Relaxed crystal structures

Zn16PO15 (Cm), relaxed in B3LYP:
{"group": "Cm", "cell": {"a": 10.756, "b": 13.115, "c": 7.88, "beta": 132.9}, "sites": [["Zn", "2a", 0, 0, 0], ["Zn", "2a", 0.0501, 0, 0.6348], ["Zn", "2a", 0.4631, 0, 0.9675], ["Zn", "2a", 0.5274, 0, 0.6294], ["Zn", "4b", 0.0547, 0.2537, 0.6299], ["Zn", "4b", 0.2147, 0.1254, 0.4694], ["Zn", "4b", 0.2162, 0.3618, 0.4252], ["Zn", "4b", 0.3016, 0.377, 0.1209], ["Zn", "4b", 0.3082, 0.1282, 0.1368], ["Zn", "4b", 0.4672, 0.2557, 0.9527], ["P", "2a", 0.7411, 0, 0.6341], ["O", "2a", 0.1755, 0, 0.9761], ["O", "2a", 0.2403, 0, 0.6349], ["O", "2a", 0.6508, 0, 0.9709], ["O", "4b", 0.1577, 0.2506, 0.9586], ["O", "4b", 0.241, 0.2541, 0.6271], ["O", "4b", 0.3952, 0.1283, 0.4583], ["O", "4b", 0.4148, 0.3719, 0.4566], ["O", "4b", 0.4849, 0.1316, 0.1158], ["O", "4b", 0.4981, 0.3733, 0.1413]]}

Zn16PoO15 (Cm), relaxed in B3LYP:
{"group": "Cm", "cell": {"a": 10.807, "b": 13.378, "c": 7.922, "beta": 132.99}, "sites": [["Zn", "2a", 0, 0, 0], ["Zn", "2a", 0.0687, 0, 0.6516], ["Zn", "2a", 0.4536, 0, 0.0022], ["Zn", "2a", 0.5769, 0, 0.5966], ["Zn", "4b", 0.0105, 0.2549, 0.0028], ["Zn", "4b", 0.1016, 0.2571, 0.6842], ["Zn", "4b", 0.2577, 0.3695, 0.4947], ["Zn", "4b", 0.2669, 0.1227, 0.5147], ["Zn", "4b", 0.3226, 0.1242, 0.1607], ["Zn", "4b", 0.3859, 0.3458, 0.2161], ["Po", "2a", 0.6958, 0, 0.0088], ["O", "2a", 0.1889, 0, 0.9936], ["O", "2a", 0.2584, 0, 0.657], ["O", "2a", 0.7865, 0, 0.65], ["O", "4b", 0.0181, 0.3704, 0.1761], ["O", "4b", 0.0485, 0.1302, 0.1781], ["O", "4b", 0.1975, 0.2475, 0.005], ["O", "4b", 0.2842, 0.249, 0.6735], ["O", "4b", 0.4423, 0.1264, 0.4917], ["O", "4b", 0.4572, 0.3649, 0.5217]]}

Zn16CO15 (Cm), relaxed in B3LYP:
{"group": "Cm", "cell": {"a": 10.587, "b": 13.043, "c": 7.75, "beta": 132.27}, "sites": [["Zn", "2a", 0, 0, 0], ["Zn", "2a", 0.0834, 0, 0.6699], ["Zn", "2a", 0.4916, 0, 0.9873], ["Zn", "2a", 0.5763, 0, 0.6605], ["Zn", "4b", 0.0056, 0.2518, 0.0011], ["Zn", "4b", 0.0912, 0.2526, 0.6756], ["Zn", "4b", 0.251, 0.3752, 0.5], ["Zn", "4b", 0.2546, 0.1258, 0.5018], ["Zn", "4b", 0.3344, 0.1256, 0.1653], ["Zn", "4b", 0.3521, 0.3762, 0.1882], ["C", "2a", 0.6956, 0, 0.0029], ["O", "2a", 0.1917, 0, 0.0022], ["O", "2a", 0.2674, 0, 0.6607], ["O", "2a", 0.7737, 0, 0.6696], ["O", "4b", 0.026, 0.3765, 0.1683], ["O", "4b", 0.0326, 0.127, 0.172], ["O", "4b", 0.1984, 0.2538, 0.0076], ["O", "4b", 0.2792, 0.2501, 0.6725], ["O", "4b", 0.4403, 0.1265, 0.4951], ["O", "4b", 0.447, 0.3724, 0.5132]]}

ZnPo (F-43m), relaxed in B3LYP:
{"group": "F-43m", "cell": {"a": 6.464}, "sites": [["Zn", "4a", 0, 0, 0], ["Po", "4c", 0.25, 0.25, 0.25]]}

Zn16O15Se (Cm), relaxed in B3LYP:
{"group": "Cm", "cell": {"a": 10.727, "b": 13.284, "c": 7.863, "beta": 133}, "sites": [["Zn", "2a", 0, 0, 0], ["Zn", "2a", 0.0752, 0, 0.6583], ["Zn", "2a", 0.4729, 0, 0.002], ["Zn", "2a", 0.5787, 0, 0.6186], ["Zn", "4b", 0.008, 0.2531, 0.0019], ["Zn", "4b", 0.0962, 0.2547, 0.6777], ["Zn", "4b", 0.2558, 0.3715, 0.4962], ["Zn", "4b", 0.2621, 0.1236, 0.5098], ["Zn", "4b", 0.3273, 0.1241, 0.1616], ["Zn", "4b", 0.3686, 0.3557, 0.1993], ["O", "2a", 0.1889, 0, 0.9958], ["O", "2a", 0.2642, 0, 0.6605], ["O", "2a", 0.7824, 0, 0.6553], ["O", "4b", 0.0206, 0.3721, 0.1724], ["O", "4b", 0.0406, 0.1284, 0.1741], ["O", "4b", 0.1955, 0.248, 0.0029], ["O", "4b", 0.2813, 0.2494, 0.6713], ["O", "4b", 0.4416, 0.1262, 0.4934], ["O", "4b", 0.4522, 0.3683, 0.5146], ["Se", "2a", 0.6961, 0, 0.0047]]}

Zn16O15Se (Cm), relaxed in r2SCAN:
{"group": "Cm", "cell": {"a": 10.579, "b": 13.113, "c": 7.755, "beta": 132.99}, "sites": [["Zn", "2a", 0, 0, 0], ["Zn", "2a", 0.0737, 0, 0.6565], ["Zn", "2a", 0.4728, 0, 0.0024], ["Zn", "2a", 0.5812, 0, 0.618], ["Zn", "4b", 0.0099, 0.2539, 0.0023], ["Zn", "4b", 0.0988, 0.2559, 0.6791], ["Zn", "4b", 0.257, 0.371, 0.495], ["Zn", "4b", 0.2648, 0.1231, 0.5121], ["Zn", "4b", 0.3271, 0.1236, 0.1611], ["Zn", "4b", 0.3728, 0.3548, 0.2018], ["O", "2a", 0.1885, 0, 0.9944], ["O", "2a", 0.2643, 0, 0.6605], ["O", "2a", 0.785, 0, 0.6547], ["O", "4b", 0.0213, 0.3719, 0.1733], ["O", "4b", 0.0438, 0.1284, 0.1747], ["O", "4b", 0.1973, 0.2484, 0.0036], ["O", "4b", 0.2832, 0.2494, 0.6716], ["O", "4b", 0.4434, 0.126, 0.4942], ["O", "4b", 0.4546, 0.3675, 0.5164], ["Se", "2a", 0.6982, 0, 0.0066]]}

Zn16AsO15 (Cm), relaxed in B3LYP:
{"group": "Cm", "cell": {"a": 10.783, "b": 13.145, "c": 7.899, "beta": 132.92}, "sites": [["Zn", "2a", 0, 0, 0], ["Zn", "2a", 0.042, 0, 0.626], ["Zn", "2a", 0.4554, 0, 0.9609], ["Zn", "2a", 0.5132, 0, 0.6205], ["Zn", "4b", 0.0478, 0.2543, 0.621], ["Zn", "4b", 0.2062, 0.1255, 0.4617], ["Zn", "4b", 0.2087, 0.3581, 0.41], ["Zn", "4b", 0.2941, 0.3773, 0.1105], ["Zn", "4b", 0.3018, 0.1289, 0.1286], ["Zn", "4b", 0.4595, 0.2565, 0.942], ["As", "2a", 0.7326, 0, 0.6239], ["O", "2a", 0.1712, 0, 0.9693], ["O", "2a", 0.2331, 0, 0.6269], ["O", "2a", 0.6427, 0, 0.9636], ["O", "4b", 0.1504, 0.2507, 0.9493], ["O", "4b", 0.2335, 0.2542, 0.6177], ["O", "4b", 0.3857, 0.129, 0.4484], ["O", "4b", 0.4088, 0.3714, 0.4468], ["O", "4b", 0.4764, 0.1328, 0.1045], ["O", "4b", 0.4914, 0.373, 0.1334]]}

Zn16O15Te (Cm), relaxed in B3LYP:
{"group": "Cm", "cell": {"a": 10.787, "b": 13.352, "c": 7.906, "beta": 133}, "sites": [["Zn", "2a", 0, 0, 0], ["Zn", "2a", 0.0707, 0, 0.6542], ["Zn", "2a", 0.4601, 0, 0.0023], ["Zn", "2a", 0.577, 0, 0.6029], ["Zn", "4b", 0.0096, 0.2543, 0.0026], ["Zn", "4b", 0.0997, 0.2563, 0.6822], ["Zn", "4b", 0.2568, 0.3701, 0.4952], ["Zn", "4b", 0.2651, 0.123, 0.513], ["Zn", "4b", 0.3239, 0.1241, 0.1608], ["Zn", "4b", 0.3803, 0.3489, 0.211], ["O", "2a", 0.1885, 0, 0.9943], ["O", "2a", 0.2598, 0, 0.658], ["O", "2a", 0.785, 0, 0.6514], ["O", "4b", 0.0186, 0.3709, 0.175], ["O", "4b", 0.0459, 0.1296, 0.1769], ["O", "4b", 0.1966, 0.2475, 0.0043], ["O", "4b", 0.2831, 0.2491, 0.6729], ["O", "4b", 0.4417, 0.1264, 0.4919], ["O", "4b", 0.4555, 0.3659, 0.5198], ["Te", "2a", 0.696, 0, 0.0073]]}

Zn16O15N (Cm), relaxed in B3LYP:
{"group": "Cm", "cell": {"a": 10.619, "b": 12.987, "c": 7.791, "beta": 132.89}, "sites": [["Zn", "2a", 0, 0, 0], ["Zn", "2a", 0.085, 0, 0.6715], ["Zn", "2a", 0.4982, 0, 0.9984], ["Zn", "2a", 0.585, 0, 0.6679], ["Zn", "4b", 0.0004, 0.2483, 0.9985], ["Zn", "4b", 0.0847, 0.2512, 0.6682], ["Zn", "4b", 0.2493, 0.3765, 0.4899], ["Zn", "4b", 0.25, 0.1257, 0.5019], ["Zn", "4b", 0.3342, 0.3757, 0.1658], ["Zn", "4b", 0.3351, 0.1253, 0.1704], ["O", "2a", 0.1928, 0, 0.0035], ["O", "2a", 0.2726, 0, 0.6687], ["O", "2a", 0.6873, 0, 0.0019], ["O", "4b", 0.0217, 0.3738, 0.1649], ["O", "4b", 0.026, 0.1254, 0.1725], ["O", "4b", 0.1895, 0.2501, 0.9991], ["O", "4b", 0.2736, 0.2545, 0.6667], ["O", "4b", 0.4369, 0.1254, 0.5001], ["O", "4b", 0.4412, 0.3746, 0.499], ["N", "2a", 0.7748, 0, 0.6758]]}

Zn16O15S (Cm), relaxed in B3LYP:
{"group": "Cm", "cell": {"a": 10.692, "b": 13.24, "c": 7.838, "beta": 133}, "sites": [["Zn", "2a", 0, 0, 0], ["Zn", "2a", 0.0773, 0, 0.6607], ["Zn", "2a", 0.48, 0, 0.0016], ["Zn", "2a", 0.5799, 0, 0.6298], ["Zn", "4b", 0.0065, 0.2524, 0.0016], ["Zn", "4b", 0.0934, 0.2537, 0.6751], ["Zn", "4b", 0.2546, 0.3723, 0.4969], ["Zn", "4b", 0.2595, 0.1239, 0.5077], ["Zn", "4b", 0.3289, 0.1242, 0.1626], ["Zn", "4b", 0.3604, 0.3603, 0.1915], ["O", "2a", 0.189, 0, 0.9968], ["O", "2a", 0.2664, 0, 0.6621], ["O", "2a", 0.7803, 0, 0.6579], ["O", "4b", 0.0213, 0.3728, 0.171], ["O", "4b", 0.0367, 0.1276, 0.1724], ["O", "4b", 0.1944, 0.2484, 0.0023], ["O", "4b", 0.2797, 0.2496, 0.6703], ["O", "4b", 0.4412, 0.1259, 0.4947], ["O", "4b", 0.4495, 0.3698, 0.5112], ["S", "2a", 0.6948, 0, 0.0032]]}
